Relaxed structures: C2/m Gd3BiO3(100) on Pm-3m KMgF3(100)

1 cell of Gd3BiO3(100) on 3 of KMgF3(100), with [010] along [010]; the film is strained by +0.5% and +0.4% in the plane and −0.4% along its normal. The learned potential PET-MAD placed the film on the substrate, for up to three pairs of terminations. DFT then relaxed up to 6 Å on each side of the interface, with the rest of the substrate held and the rest of the film rigid, and the same atoms of each slab alone.

The interface (8 Bi, 45 F, 24 Gd, 15 K, 15 Mg and 24 O atoms), relaxed in r2SCAN+rVV10:
131
Lattice="3.95 0 0 0 11.85 0 0 0 56" pbc="T T F"
F 1.971 1.975 7.181
F 1.971 5.925 7.181
F 1.971 9.875 7.181
K 3.949 -0.001 7.256
K 3.949 3.949 7.256
K 3.949 7.899 7.256
F 1.974 0 9.177
Mg 1.972 1.975 9.161
F 3.948 1.975 9.176
F 1.974 3.95 9.177
Mg 1.972 5.925 9.161
F 3.948 5.925 9.176
F 1.974 7.9 9.177
Mg 1.972 9.875 9.161
F 3.948 9.875 9.176
F 1.973 1.975 11.153
K 3.947 3.946 11.165
F 1.973 5.925 11.153
K 3.947 7.896 11.165
F 1.973 9.875 11.153
K 3.947 11.846 11.165
F 1.975 0 13.139
F 0 1.975 13.139
Mg 1.975 1.975 13.139
F 1.975 3.95 13.139
F 0 5.925 13.139
Mg 1.975 5.925 13.139
F 1.975 7.9 13.139
F 0 9.875 13.139
Mg 1.975 9.875 13.139
K 0 0 15.114
F 1.975 1.975 15.114
K 0 3.95 15.114
F 1.975 5.925 15.114
K 0 7.9 15.114
F 1.975 9.875 15.114
F 1.975 0 17.089
F 0 1.975 17.089
Mg 1.975 1.975 17.089
F 1.975 3.95 17.089
F 0 5.925 17.089
Mg 1.975 5.925 17.089
F 1.975 7.9 17.089
F 0 9.875 17.089
Mg 1.975 9.875 17.089
K 0 0 19.064
F 1.975 1.975 19.064
K 0 3.95 19.064
F 1.975 5.925 19.064
K 0 7.9 19.064
F 1.975 9.875 19.064
F 0 2.002 21.012
Mg 1.975 2.006 21.034
F 1.976 4.004 21.034
F 1.976 7.872 21.048
F 0 9.86 21.012
F 1.975 0.01 21.077
Mg 1.976 5.942 21.091
Mg 1.975 9.857 21.053
F 0.001 5.941 21.157
F 1.976 2.219 22.97
F 1.975 9.711 23.005
K 0.001 11.808 22.966
K 0.002 4.023 23.063
K 0.002 7.891 23.114
F 1.979 5.939 23.313
F 1.976 -0.001 24.645
F 0 2.025 24.738
F 3.949 9.831 24.787
Mg 1.975 1.848 24.866
Mg 1.974 9.99 25.014
F 0.007 5.747 25.265
Mg 1.982 6.099 25.409
F 1.978 8.069 25.572
F 1.979 3.058 26.326
O 1.987 5.93 27.365
Bi 0.018 11.098 27.9
Gd 1.988 8.242 28.126
Gd 1.99 1.84 28.253
Gd 0.012 5.249 28.271
O 0.014 2.941 28.651
O 0.013 7.451 28.811
O 1.989 8.843 30.27
O 1.99 1.535 30.552
Gd 1.99 11.037 30.654
Gd 0.016 2.676 30.959
Bi 1.989 5.23 31.02
Gd 0.014 8.035 31.066
O 0.015 10.626 31.71
O 0.017 2.646 33.211
Gd 0.016 5.041 33.84
Bi 1.988 8.033 33.814
Gd 0.017 10.635 33.944
Gd 1.99 2.187 34.27
O 1.99 11.708 34.308
O 1.992 4.333 34.676
O 0.016 5.766 36.013
Gd 0.015 7.91 36.413
O 0.017 10.24 36.368
Gd 1.99 11.314 36.739
Gd 1.989 5.056 36.848
Bi 0.018 2.07 36.867
O 1.991 7.458 37.473
O 1.992 11.323 38.98
Gd 1.991 1.868 39.609
Bi 0.013 4.86 39.583
Gd 1.992 7.462 39.713
Gd 0.015 10.864 40.039
O 0.015 8.535 40.078
O 0.017 1.161 40.445
O 1.991 2.593 41.782
O 1.992 7.068 42.138
Gd 1.99 4.737 42.182
Gd 0.015 8.142 42.508
Gd 0.014 1.883 42.617
Bi 1.993 10.748 42.636
O 0.016 4.286 43.242
O 0.016 8.134 44.743
Bi 1.99 1.68 45.313
Gd 0.016 10.619 45.308
Gd 0.015 4.197 45.462
Gd 1.989 7.705 45.806
O 1.989 5.343 45.942
O 1.992 9.871 46.108
O 0.015 11.238 47.492
O 0.016 3.93 47.848
Gd 0.017 1.564 47.988
Gd 1.989 5.061 48.146
Gd 1.99 10.589 48.194
Bi 0.015 7.635 48.606
O 1.992 0.929 48.792

The strained slab of C2/m Gd3BiO3(100) alone (8 Bi, 24 Gd and 24 O atoms), relaxed in r2SCAN+rVV10:
56
Lattice="3.95 0 0 0 11.85 0 0 0 34.56" pbc="T T F"
O 2.001 6.095 6.58
Bi 0.027 11.156 6.979
Gd 2.001 8.317 7.241
Gd 2.001 1.811 7.308
Gd 0.026 5.407 7.398
O 0.026 3.009 7.577
O 0.026 7.579 7.966
O 2.001 8.922 9.372
O 2.001 1.62 9.534
Gd 2.001 11.108 9.712
Gd 0.026 2.773 9.988
Bi 2.001 5.286 10.122
Gd 0.025 8.128 10.175
O 0.026 10.688 10.776
O 0.028 2.69 12.264
Gd 0.026 5.084 12.894
Bi 1.999 8.076 12.868
Gd 0.028 10.678 12.998
Gd 2.001 2.231 13.324
O 2.001 11.752 13.362
O 2.003 4.377 13.73
O 0.027 5.809 15.067
O 0.028 10.284 15.422
Gd 0.026 7.953 15.467
Gd 2.001 11.358 15.793
Bi 0.029 2.114 15.92
Gd 2 5.099 15.902
O 2.002 7.502 16.527
O 2.003 11.367 18.034
Bi 0.024 4.904 18.637
Gd 2.001 1.912 18.663
Gd 2.002 7.506 18.767
O 0.026 8.579 19.131
Gd 0.026 10.908 19.093
O 0.028 1.204 19.499
O 2.002 2.636 20.836
Gd 2.001 4.781 21.236
O 2.003 7.111 21.192
Gd 0.026 8.185 21.562
Gd 0.025 1.926 21.671
Bi 2.004 10.791 21.69
O 0.026 4.329 22.296
O 0.027 8.178 23.797
Bi 2 1.724 24.367
Gd 0.027 10.663 24.362
Gd 0.026 4.24 24.516
Gd 2 7.748 24.86
O 2 5.386 24.996
O 2.003 9.914 25.162
O 0.026 11.282 26.546
O 0.026 3.974 26.902
Gd 0.028 1.607 27.042
Gd 2 5.105 27.2
Gd 2 10.633 27.247
Bi 0.026 7.679 27.66
O 2.003 0.972 27.846

The interface (8 Bi, 45 F, 24 Gd, 15 K, 15 Mg and 24 O atoms), relaxed in r2SCAN+rVV10:
131
Lattice="3.95 0 0 0 11.85 0 0 0 56" pbc="T T F"
F 1.966 0 7.193
F 3.947 1.976 7.193
F 1.966 3.949 7.193
F 3.947 5.926 7.193
F 1.966 7.9 7.193
F 3.947 9.876 7.193
Mg 1.971 1.976 7.303
Mg 1.971 5.926 7.303
Mg 1.971 9.876 7.303
F 1.974 1.975 9.242
K 3.947 3.949 9.187
F 1.974 5.925 9.242
K 3.947 7.899 9.187
F 1.974 9.875 9.242
K 3.947 11.849 9.187
F 1.971 0.001 11.215
Mg 1.976 1.976 11.223
F 3.948 1.974 11.214
F 1.971 3.95 11.215
Mg 1.976 5.926 11.223
F 3.948 5.925 11.214
F 1.971 7.901 11.215
Mg 1.976 9.876 11.223
F 3.948 9.874 11.214
K 0 0 13.203
F 1.975 1.975 13.203
K 0 3.95 13.203
F 1.975 5.925 13.203
K 0 7.9 13.203
F 1.975 9.875 13.203
F 1.975 0 15.178
F 0 1.975 15.178
Mg 1.975 1.975 15.178
F 1.975 3.95 15.178
F 0 5.925 15.178
Mg 1.975 5.925 15.178
F 1.975 7.9 15.178
F 0 9.875 15.178
Mg 1.975 9.875 15.178
K 0 0 17.153
F 1.975 1.975 17.153
K 0 3.95 17.153
F 1.975 5.925 17.153
K 0 7.9 17.153
F 1.975 9.875 17.153
F 1.975 0 19.128
F 0 1.975 19.128
Mg 1.975 1.975 19.128
F 1.975 3.95 19.128
F 0 5.925 19.128
Mg 1.975 5.925 19.128
F 1.975 7.9 19.128
F 0 9.875 19.128
Mg 1.975 9.875 19.128
K 3.95 0.043 21.144
F 1.975 1.877 21.147
K 0 3.918 21.111
F 1.975 5.961 21.058
K 0 7.877 21.095
F 1.975 9.94 21.142
F 1.974 3.924 22.946
F 3.949 5.939 22.915
Mg 1.974 5.919 23.01
F 1.974 7.949 23.05
F 3.949 1.912 23.141
Mg 1.974 9.864 23.086
Mg 1.974 1.982 23.203
F 1.974 11.793 23.344
F 3.949 9.888 23.366
F 1.974 5.867 24.885
K 3.949 4.097 24.979
K 3.949 7.58 25.129
F 1.974 2.146 25.18
K 3.949 0.25 25.329
F 1.973 8.812 26.258
O 1.972 0.089 27.588
Bi 3.947 5.253 28.142
Gd 1.972 2.376 28.267
Gd 1.972 7.848 28.29
Gd 3.947 11.278 28.599
O 3.947 8.935 28.745
O 3.947 1.644 28.98
O 1.971 2.979 30.403
O 1.972 7.516 30.662
Gd 1.972 5.186 30.774
Gd 3.947 8.608 31.075
Gd 3.946 2.222 31.226
Bi 1.972 11.193 31.212
O 3.946 4.722 31.845
O 3.947 8.603 33.342
Bi 1.968 2.14 33.945
Gd 3.946 10.998 33.971
Gd 3.947 4.742 34.075
O 1.97 5.815 34.439
Gd 1.97 8.144 34.401
O 1.972 10.29 34.807
O 3.946 11.723 36.144
Gd 3.945 2.017 36.544
O 3.947 4.347 36.5
Gd 1.97 5.421 36.87
Bi 3.948 8.027 36.998
Gd 1.97 11.013 36.979
O 1.971 1.566 37.604
O 1.972 5.431 39.111
Gd 1.971 7.825 39.74
Bi 3.943 10.817 39.714
Gd 1.972 1.569 39.844
O 3.945 2.643 40.209
Gd 3.945 4.972 40.17
O 3.947 7.118 40.577
O 1.971 8.55 41.913
O 1.972 1.175 42.269
Gd 1.97 10.694 42.313
Gd 3.945 2.249 42.639
Gd 3.945 7.84 42.748
Bi 1.973 4.855 42.767
O 3.946 10.243 43.374
O 3.946 2.241 44.874
Gd 3.946 4.726 45.439
Bi 1.97 7.637 45.444
Gd 3.945 10.154 45.593
Gd 1.969 1.812 45.938
O 1.969 11.3 46.073
O 1.972 3.978 46.239
O 3.945 5.345 47.623
O 3.946 9.887 47.979
Gd 3.947 7.521 48.119
Gd 1.97 4.696 48.325
Gd 1.969 11.018 48.277
Bi 3.945 1.742 48.738
O 1.972 6.886 48.923
